Relaxed structures from a DFT study of one Ag atom on free-standing monolayer 1T-HfSe2 with one Se vacancy in the upper face

They can include metastable forms and reference structures, such as a clean host or a free molecule. Learned potentials proposed many of the starting structures, and made any amorphous part.

A slab (AgHf16Se31, net moment 1 μB), relaxed in r2SCAN+rVV10:
48
Lattice="15.019 0 0 -7.5095 13.0068 0 0 0 17" pbc="T T F"
Se 3.965 2.276 6.196
Se 11.15 2.263 6.185
Se 7.548 8.504 6.19
Se -1.845 5.434 6.32
Se 1.944 5.424 6.327
Se 5.701 5.411 6.343
Se -3.718 8.667 6.33
Se 0.073 8.694 6.317
Se 1.934 11.937 6.337
Se -1.833 11.963 6.329
Se 0.039 2.102 6.375
Se 7.547 2.207 6.361
Se 9.421 5.424 6.359
Se 3.805 8.684 6.354
Se -5.657 11.969 6.37
Se 5.735 11.97 6.437
Hf 2.211 1.274 7.634
Hf 12.913 1.286 7.635
Hf 7.574 10.522 7.64
Hf 5.753 1.097 7.95
Hf 9.34 1.113 7.927
Hf 0.043 4.367 7.862
Hf 3.843 4.421 7.945
Hf 11.278 4.417 7.933
Hf 5.646 7.506 7.928
Hf 9.47 7.538 7.934
Hf -1.811 7.614 7.864
Hf 1.922 7.553 7.873
Hf -3.696 10.837 7.861
Hf 3.764 10.832 7.854
Hf 0.004 10.87 7.86
Hf 7.555 4.352 7.978
Se 3.718 0.045 9.377
Se 11.369 0.126 9.425
Se -1.825 3.202 9.388
Se 1.909 3.181 9.389
Se 0.034 6.494 9.443
Se -5.638 9.812 9.388
Se 5.806 9.768 9.439
Se 5.671 3.264 9.497
Se 9.436 3.268 9.501
Se -3.699 6.529 9.515
Se 3.776 6.535 9.54
Se 7.56 6.522 9.495
Se 1.843 9.729 9.48
Se -1.856 9.777 9.451
Se 0.044 13.005 9.537
Ag 3.801 10.852 10.815

A slab (AgHf16Se31, net moment 1 μB), relaxed in r2SCAN+rVV10:
48
Lattice="15.019 0 0 -7.5095 13.0068 0 0 0 17" pbc="T T F"
Ag 7.514 10.838 6.155
Se 3.924 2.269 7.475
Se 11.091 2.27 7.472
Se 7.507 8.478 7.513
Se -0.002 2.096 7.643
Se -1.896 5.429 7.597
Se 1.894 5.431 7.602
Se 5.656 5.419 7.647
Se -3.771 8.665 7.643
Se 0 8.673 7.602
Se 3.765 8.664 7.641
Se -1.876 11.931 7.648
Se 1.875 11.927 7.64
Se 7.509 2.183 7.67
Se 9.362 5.418 7.658
Se 5.679 11.947 7.741
Se -5.683 11.95 7.741
Hf 2.156 1.32 8.931
Hf 12.856 1.312 8.923
Hf 0.001 4.369 9.134
Hf 7.501 10.454 9.088
Hf 5.7 1.089 9.247
Hf 9.314 1.086 9.248
Hf 3.792 4.421 9.219
Hf 11.229 4.418 9.221
Hf -1.855 7.574 9.164
Hf 1.857 7.575 9.167
Hf -3.677 10.791 9.214
Hf 0.001 10.833 9.178
Hf 3.68 10.79 9.215
Hf 7.505 4.34 9.283
Hf 5.544 7.503 9.264
Hf 9.468 7.505 9.264
Se 3.647 0.04 10.655
Se 11.364 0.043 10.656
Se 1.859 3.2 10.683
Se 13.153 3.197 10.673
Se -0.004 6.482 10.732
Se 9.36 9.786 10.742
Se 5.613 3.258 10.792
Se 9.4 3.259 10.795
Se -3.719 6.513 10.845
Se 3.706 6.515 10.844
Se 7.507 6.527 10.778
Se -1.868 9.747 10.777
Se 1.862 9.748 10.772
Se 5.652 9.786 10.754
Se -0.004 13.001 10.832

A slab (AgHf16Se31, net moment 1 μB), relaxed in r2SCAN+rVV10:
48
Lattice="15.019 0 0 -7.5095 13.0068 0 0 0 17" pbc="T T F"
Ag -0.004 4.329 6.213
Se 3.922 2.266 7.422
Se 11.096 2.269 7.413
Se 7.511 8.475 7.461
Se 0 2.043 7.612
Se 7.509 2.197 7.604
Se 5.658 5.411 7.605
Se 9.363 5.416 7.62
Se -1.963 5.466 7.562
Se 1.962 5.462 7.57
Se -3.766 8.662 7.601
Se 0.003 8.661 7.563
Se 3.763 8.661 7.594
Se -1.873 11.932 7.581
Se 1.872 11.927 7.562
Se -5.697 11.959 7.642
Se 5.696 11.957 7.637
Hf 2.202 1.244 8.889
Hf 12.81 1.236 8.874
Hf 7.5 10.497 8.897
Hf -3.735 10.832 9.127
Hf 0.001 10.845 9.119
Hf 3.736 10.836 9.122
Hf 5.719 1.076 9.175
Hf 9.302 1.07 9.168
Hf 7.511 4.338 9.239
Hf 0.002 4.361 9.174
Hf 3.825 4.384 9.203
Hf 11.196 4.377 9.203
Hf 5.572 7.514 9.202
Hf 9.443 7.52 9.212
Hf -1.869 7.641 9.156
Hf 1.87 7.641 9.151
Se 3.698 0.038 10.638
Se 11.314 0.039 10.634
Se 1.857 3.161 10.638
Se 13.149 3.158 10.619
Se 5.693 9.799 10.65
Se 9.315 9.802 10.642
Se 5.631 3.234 10.748
Se -0.003 6.484 10.698
Se -1.894 9.781 10.722
Se 1.886 9.781 10.707
Se 9.379 3.235 10.76
Se -3.729 6.493 10.787
Se 3.709 6.497 10.784
Se 7.503 6.515 10.75
Se -0.006 12.993 10.778

A slab (AgHf16Se31, net moment 1 μB), relaxed in r2SCAN+rVV10:
48
Lattice="15.019 0 0 -7.5095 13.0068 0 0 0 17" pbc="T T F"
Ag -7.5 13.005 6.135
Se 3.925 2.267 7.507
Se 11.089 2.269 7.501
Se 7.51 8.473 7.506
Se -1.892 5.428 7.645
Se 0.004 8.67 7.636
Se 1.864 11.931 7.644
Se -0.003 2.145 7.696
Se 7.509 2.192 7.691
Se 1.893 5.429 7.656
Se 5.657 5.405 7.676
Se 9.367 5.408 7.693
Se -3.759 8.653 7.661
Se 3.754 8.653 7.653
Se -5.658 11.937 7.703
Se -1.863 11.935 7.662
Se 5.652 11.938 7.696
Hf 2.19 1.28 8.968
Hf 12.819 1.269 8.956
Hf 7.495 10.47 8.967
Hf 0 4.44 9.214
Hf -1.872 7.589 9.196
Hf 1.874 7.59 9.197
Hf -3.66 10.783 9.218
Hf 0.003 10.834 9.196
Hf 3.667 10.788 9.213
Hf 5.716 1.083 9.27
Hf 9.3 1.077 9.268
Hf 7.511 4.335 9.321
Hf 3.797 4.418 9.263
Hf 11.228 4.413 9.269
Hf 5.581 7.51 9.263
Hf 9.43 7.516 9.271
Se 3.668 0.021 10.689
Se 11.342 0.023 10.689
Se 1.849 3.177 10.703
Se 13.16 3.172 10.687
Se 5.682 9.816 10.704
Se 9.325 9.819 10.688
Se 5.614 3.247 10.819
Se 9.396 3.245 10.831
Se -0.005 6.51 10.793
Se 7.504 6.521 10.821
Se -1.878 9.755 10.808
Se 1.869 9.755 10.791
Se -3.745 6.517 10.865
Se 3.726 6.519 10.863
Se -0.008 12.99 10.864

A slab (AgHf16Se31, net moment 1 μB), relaxed in r2SCAN+rVV10:
48
Lattice="15.019 0 0 -7.5095 13.0068 0 0 0 17" pbc="T T F"
Se -0.004 2.187 6.861
Se 3.855 2.228 6.895
Se 11.161 2.228 6.897
Se 7.508 8.555 6.897
Se -0.002 8.673 6.94
Se -5.619 11.915 6.858
Se 5.612 11.916 6.862
Se 7.507 2.189 7.039
Se -1.911 5.421 6.966
Se 1.905 5.421 6.964
Se 5.648 5.411 7.038
Se 9.366 5.411 7.039
Se -3.773 8.645 6.965
Se 3.769 8.646 6.966
Se -1.864 11.952 6.966
Se 1.86 11.951 6.966
Hf 1.975 1.143 8.273
Hf 13.039 1.145 8.278
Hf 7.509 10.724 8.275
Hf 0.002 4.347 8.465
Hf -1.871 7.593 8.517
Hf 1.867 7.596 8.516
Hf -3.748 10.832 8.463
Hf 0 10.828 8.516
Hf 3.749 10.837 8.466
Hf 5.649 1.072 8.573
Hf 9.36 1.073 8.572
Hf 3.758 4.362 8.569
Hf 11.262 4.361 8.57
Hf 5.611 7.572 8.572
Hf 9.402 7.571 8.573
Hf 7.51 4.331 8.657
Se 3.644 0.009 10.013
Se 11.368 0.01 10.016
Se 1.828 3.154 10.013
Se 13.185 3.156 10.015
Se 5.692 9.847 10.015
Se 9.323 9.849 10.014
Ag 0 0.001 10.057
Se 5.602 3.239 10.141
Se 9.41 3.238 10.142
Se -3.735 6.518 10.137
Se -0.002 6.478 10.058
Se 3.73 6.518 10.137
Se 7.508 6.536 10.142
Se -1.904 9.77 10.058
Se 1.898 9.77 10.058
Se -0.003 12.982 10.138

A slab (Hf16Se31), relaxed in r2SCAN+rVV10:
47
Lattice="15.019 0 0 -7.5095 13.0068 0 0 0 17" pbc="T T F"
Se 3.924 2.268 6.817
Se 11.09 2.268 6.817
Se 7.507 8.474 6.817
Se -0.002 2.096 7.026
Se 7.508 2.192 7.01
Se -1.891 5.424 6.984
Se 1.886 5.424 6.984
Se 5.65 5.409 7.01
Se 9.365 5.409 7.01
Se -3.76 8.661 6.984
Se -0.002 8.673 6.952
Se 3.756 8.661 6.984
Se -1.871 11.933 6.984
Se 1.867 11.932 6.984
Se -5.698 11.961 7.026
Se 5.693 11.96 7.026
Hf 2.173 1.257 8.258
Hf 12.842 1.257 8.258
Hf 7.508 10.496 8.258
Hf -0.002 4.353 8.515
Hf -1.872 7.594 8.526
Hf 1.867 7.593 8.526
Hf -3.743 10.832 8.514
Hf -0.002 10.831 8.526
Hf 3.739 10.832 8.515
Hf 5.708 1.075 8.58
Hf 9.307 1.076 8.581
Hf 7.508 4.337 8.634
Hf 3.783 4.409 8.581
Hf 11.232 4.409 8.58
Hf 5.583 7.526 8.581
Hf 9.432 7.525 8.58
Se 3.677 0.04 10.018
Se 11.338 0.04 10.018
Se 1.871 3.167 10.018
Se 13.144 3.168 10.018
Se 5.701 9.802 10.019
Se 9.314 9.803 10.018
Se 5.621 3.247 10.132
Se 9.394 3.247 10.132
Se -0.002 6.486 10.091
Se 7.508 6.515 10.132
Se -1.896 9.766 10.09
Se 1.891 9.766 10.091
Se -3.742 6.513 10.183
Se 3.738 6.513 10.183
Se -0.002 12.991 10.183
